Relaxed point defects in CuC2N3 (Cmcm)

Each is one defect in a periodic cell, named by the atoms that it adds and removes. Nearby atoms may have rearranged, and its site needn't be the most stable one. Unless it was free, the lattice is the bulk crystal's, which may come from another functional.

One N vacancy (C36Cu18N53, charge +1), loosely relaxed in HSE06:
107
Lattice="5.0557 -8.6858 0 -5.0557 -8.6858 0 0 0 -15.6106" pbc="T T T"
Cu 0.001 -17.329 -15.405
N -3.37 -10.886 -13.97
N 3.371 -10.886 -13.972
N -1.758 -7.972 -13.952
N 1.756 -7.972 -13.954
N -1.646 -13.78 -13.941
N 1.647 -13.781 -13.944
N 0.001 -10.826 -13.947
N 0 -5.1 -13.946
N 0 -16.852 -13.561
C 1.646 -13.384 -12.851
C -3.299 -10.563 -12.856
C 3.298 -10.561 -12.858
C 0 -10.436 -12.851
C -1.781 -7.592 -12.853
C 1.778 -7.591 -12.855
C -0.001 -4.708 -12.851
C -1.648 -13.384 -12.849
C 0 -16.783 -12.402
N -1.633 -12.806 -11.706
N 1.626 -12.806 -11.709
N -3.232 -10.007 -11.706
N 3.228 -10.005 -11.709
N -0.003 -9.857 -11.707
N -1.86 -7.021 -11.707
N 1.854 -7.02 -11.709
N -0.004 -4.124 -11.709
C 0 -16.783 -11.013
C -1.648 -13.384 -10.564
C 1.646 -13.384 -10.567
C -3.299 -10.562 -10.556
C 3.298 -10.562 -10.559
C -0.001 -10.436 -10.563
C -1.78 -7.592 -10.562
C 1.778 -7.591 -10.563
C -0.001 -4.708 -10.566
N -0.001 -16.853 -9.854
N -1.647 -13.781 -9.472
N 1.647 -13.78 -9.474
N 0.001 -10.826 -9.466
N -1.755 -7.972 -9.463
N 1.757 -7.971 -9.464
N 0 -5.099 -9.471
N -3.37 -10.886 -9.442
N 3.372 -10.886 -9.446
Cu 0 -17.33 -8.012
Cu -1.681 -14.424 -7.789
Cu 1.681 -14.424 -7.79
Cu 0.001 -11.538 -7.799
Cu -1.704 -8.667 -7.791
Cu 1.704 -8.667 -7.791
Cu 0 -5.813 -7.805
Cu -1.669 -2.882 -7.779
Cu 1.667 -2.882 -7.776
N -0.001 -0.541 -6.213
N -0.001 -12.283 -6.147
N -1.695 -9.405 -6.14
N 1.694 -9.405 -6.138
N -3.351 -6.455 -6.14
N -0.001 -6.533 -6.144
N 3.349 -6.455 -6.141
N -1.66 -3.599 -6.13
N 1.658 -3.6 -6.128
C 0.001 -0.843 -5.081
C 0.001 -12.664 -5.047
C -1.692 -9.797 -5.045
C 1.694 -9.796 -5.043
C 0.001 -6.918 -5.046
C -3.33 -6.839 -5.043
C 3.333 -6.839 -5.044
C -1.652 -4.001 -5.039
C 1.654 -4.002 -5.038
N 0.004 -13.239 -3.903
N -1.687 -10.376 -3.904
N 1.696 -10.376 -3.902
N 0.004 -7.492 -3.903
N -3.304 -7.415 -3.902
N 3.312 -7.415 -3.903
N -1.635 -4.586 -3.903
N 1.644 -4.588 -3.902
N 0.003 -1.345 -3.903
C 0.001 -12.664 -2.76
C -1.693 -9.797 -2.763
C 1.695 -9.796 -2.761
C 0.001 -6.918 -2.759
C -3.33 -6.838 -2.762
C 3.333 -6.839 -2.762
C -1.652 -4.001 -2.766
C 1.654 -4.002 -2.766
C 0.001 -0.842 -2.725
N 0 -12.283 -1.66
N -1.697 -9.405 -1.667
N 1.694 -9.405 -1.665
N -3.35 -6.454 -1.665
N -0.001 -6.534 -1.661
N 3.349 -6.455 -1.665
N -1.66 -3.6 -1.676
N 1.658 -3.6 -1.676
N 0 -0.54 -1.593
Cu -1.68 -14.424 -0.016
Cu 1.68 -14.424 -0.016
Cu 0.001 -11.537 -0.006
Cu -1.706 -8.668 -0.014
Cu 1.703 -8.668 -0.014
Cu 0 -5.813 -0.001
Cu -1.669 -2.883 -0.027
Cu 1.668 -2.881 -0.027

One N vacancy (C36Cu18N53, atomic moments summing to 0.6 μB), relaxed in HSE06:
107
Lattice="5.0557 -8.6858 0 -5.0557 -8.6858 0 0 0 -15.6106" pbc="T T T"
Cu -1.641 -14.488 -15.598
Cu 1.643 -14.478 -15.602
Cu -0.003 -5.839 -15.6
Cu 1.63 -2.872 -15.608
Cu 0.002 -17.302 -15.429
N 3.381 -10.899 -13.952
N -0.001 -10.823 -13.954
N 1.747 -7.977 -13.954
N -1.63 -13.805 -13.936
N 1.633 -13.793 -13.941
N -3.38 -10.905 -13.934
N -1.76 -7.978 -13.947
N -0.003 -5.121 -13.939
N -0.001 -16.75 -13.614
C -0.002 -10.433 -12.858
C 1.763 -7.597 -12.855
C -1.632 -13.406 -12.846
C 1.631 -13.397 -12.849
C -3.287 -10.568 -12.826
C 3.287 -10.56 -12.845
C -1.783 -7.598 -12.848
C -0.005 -4.727 -12.845
C 0.001 -16.696 -12.424
N -1.629 -12.825 -11.705
N 1.621 -12.817 -11.708
N -3.151 -10.036 -11.675
N 3.148 -10.025 -11.696
N -0.002 -9.855 -11.716
N -1.829 -7.025 -11.704
N 1.796 -7.023 -11.711
N -0.009 -4.146 -11.703
C -0.005 -16.558 -11.081
C -1.625 -13.415 -10.569
C 1.627 -13.405 -10.571
C 3.283 -10.574 -10.553
C -0.001 -10.431 -10.573
C -1.784 -7.598 -10.56
C 1.768 -7.597 -10.567
C -0.003 -4.73 -10.562
C -3.282 -10.588 -10.535
N 0.002 -16.771 -9.901
N -1.617 -13.823 -9.482
N 1.625 -13.81 -9.483
N 3.367 -10.939 -9.453
N 0 -10.819 -9.477
N -1.761 -7.978 -9.461
N 1.756 -7.977 -9.467
N 0.001 -5.125 -9.469
N -3.364 -10.959 -9.436
Cu 0.004 -17.287 -8.092
Cu -1.627 -14.511 -7.824
Cu 1.633 -14.497 -7.823
Cu 0 -11.539 -7.813
Cu -1.742 -8.689 -7.796
Cu 1.741 -8.684 -7.8
Cu 0.002 -5.839 -7.803
Cu 1.657 -2.952 -7.767
Cu -1.65 -2.928 -7.785
N 0.004 -0.499 -6.282
N 0.001 -12.266 -6.152
N -1.726 -9.413 -6.138
N 1.728 -9.409 -6.14
N -3.36 -6.462 -6.147
N 0.001 -6.544 -6.136
N 3.363 -6.468 -6.146
N -1.645 -3.612 -6.123
N 1.646 -3.628 -6.105
C 0.002 -12.652 -5.055
C 0.005 -0.799 -5.148
C -1.711 -9.802 -5.042
C 1.716 -9.8 -5.045
C 0.002 -6.931 -5.039
C -3.322 -6.832 -5.046
C 3.328 -6.836 -5.045
C -1.642 -4.003 -5.03
C 1.648 -4.015 -5.01
N 0.008 -1.295 -3.963
N 0.005 -13.231 -3.913
N -1.688 -10.38 -3.899
N 1.699 -10.379 -3.903
N 0.005 -7.508 -3.897
N -3.271 -7.4 -3.903
N 3.284 -7.405 -3.902
N -1.633 -4.582 -3.888
N 1.648 -4.59 -3.867
C 0.001 -12.654 -2.769
C -1.709 -9.799 -2.759
C 1.711 -9.8 -2.762
C -0.001 -6.934 -2.753
C -3.321 -6.826 -2.762
C 3.323 -6.834 -2.76
C -1.635 -3.984 -2.757
C 0.004 -0.798 -2.778
C 1.641 -3.988 -2.737
N -0.001 -12.269 -1.671
N -1.724 -9.409 -1.663
N 1.718 -9.41 -1.666
N -0.005 -6.552 -1.654
N -3.358 -6.451 -1.663
N 3.353 -6.461 -1.66
N -1.63 -3.569 -1.672
N 1.63 -3.57 -1.655
N 0.002 -0.501 -1.643
Cu -0.002 -11.544 -0.009
Cu -1.744 -8.692 -0.001
Cu 1.732 -8.69 -0.007
Cu -1.631 -2.872 -0.015

One N vacancy (C36Cu18N53, charge -1), loosely relaxed in HSE06:
107
Lattice="5.0557 -8.6858 0 -5.0557 -8.6858 0 0 0 -15.6106" pbc="T T T"
Cu -0.012 -11.614 -15.586
Cu 1.792 -8.691 -15.572
Cu 0.065 -5.811 -15.597
Cu 1.696 -2.923 -15.604
Cu -1.584 -14.581 -15.462
N 0.085 -16.659 -14.098
N 1.851 -13.588 -14.107
N 3.431 -10.81 -13.967
N -1.551 -7.952 -13.959
N -3.341 -10.885 -13.945
N -0.007 -10.872 -13.934
N 1.789 -7.956 -13.916
N 0.076 -5.075 -13.942
N -1.633 -13.79 -13.823
C 0.501 -16.067 -13.176
C 1.744 -13.321 -12.978
C -3.332 -10.484 -12.852
C 3.382 -10.444 -12.862
C -1.63 -7.566 -12.864
C -0.003 -10.482 -12.838
C 1.733 -7.573 -12.819
C 0.037 -4.685 -12.847
C -1.636 -13.426 -12.719
N 1.626 -12.831 -11.807
N -3.291 -9.913 -11.715
N -0.001 -9.903 -11.698
N 3.297 -9.906 -11.711
N -1.657 -6.997 -11.72
N 1.633 -7 -11.682
N -0.005 -4.104 -11.707
N -1.631 -12.837 -11.583
C 1.645 -13.41 -10.668
C -0.001 -10.476 -10.555
C 3.336 -10.471 -10.571
C -3.382 -10.443 -10.561
C -1.746 -7.571 -10.583
C -0.04 -4.684 -10.566
C 1.625 -7.567 -10.537
C -1.747 -13.319 -10.409
C -0.481 -15.978 -10.329
N 1.653 -13.769 -9.561
N 0.002 -10.859 -9.457
N 3.344 -10.867 -9.476
N -3.437 -10.798 -9.453
N -1.796 -7.955 -9.485
N -0.074 -5.074 -9.471
N -0.093 -16.62 -9.429
N 1.563 -7.952 -9.441
N -1.858 -13.571 -9.276
Cu 1.612 -14.551 -7.921
Cu 0.05 -0.098 -7.852
Cu 0.005 -11.608 -7.808
Cu 3.35 -11.602 -7.82
Cu -1.796 -8.689 -7.828
Cu 1.63 -8.673 -7.779
Cu -0.063 -5.81 -7.815
Cu 1.628 -2.876 -7.804
Cu 3.265 -5.744 -7.683
N -1.722 -9.4 -6.158
N -3.427 -6.523 -6.225
N 0.043 -0.81 -6.195
N -0.003 -12.294 -6.131
N 1.665 -9.392 -6.113
N -0.053 -6.512 -6.143
N -1.709 -3.622 -6.148
N 1.669 -3.615 -6.142
N 3.319 -6.527 -6.048
C -1.701 -9.782 -5.06
C -3.409 -6.904 -5.126
C -1.702 -4.01 -5.052
C 0.021 -1.191 -5.098
C 0 -12.682 -5.035
C 1.679 -9.779 -5.016
C -0.024 -6.893 -5.044
C 1.682 -4.006 -5.047
C 3.358 -6.907 -4.95
N -3.39 -7.481 -3.982
N 0.009 -1.778 -3.961
N 0.006 -13.262 -3.893
N -1.678 -10.357 -3.915
N 1.692 -10.359 -3.873
N 0.007 -7.469 -3.901
N -1.695 -4.589 -3.909
N 1.704 -4.589 -3.905
N 3.399 -7.48 -3.804
C -1.673 -9.777 -2.772
C -3.354 -6.908 -2.835
C 0.031 -6.891 -2.758
C -1.681 -4.007 -2.767
C 1.7 -4.01 -2.762
C -0.021 -1.204 -2.816
C 0 -12.687 -2.749
C 1.701 -9.784 -2.728
C 3.411 -6.905 -2.659
N -0.005 -12.303 -1.652
N -1.661 -9.39 -1.676
N -3.319 -6.527 -1.737
N 0.055 -6.509 -1.66
N -1.671 -3.615 -1.672
N 1.699 -3.622 -1.666
N -0.054 -0.839 -1.714
N 1.712 -9.402 -1.63
N 3.425 -6.526 -1.558
Cu -3.281 -5.771 -0.087
Cu -0.07 -0.146 -0.054
Cu -1.612 -8.672 -0.009
Cu -1.631 -2.881 -0.007
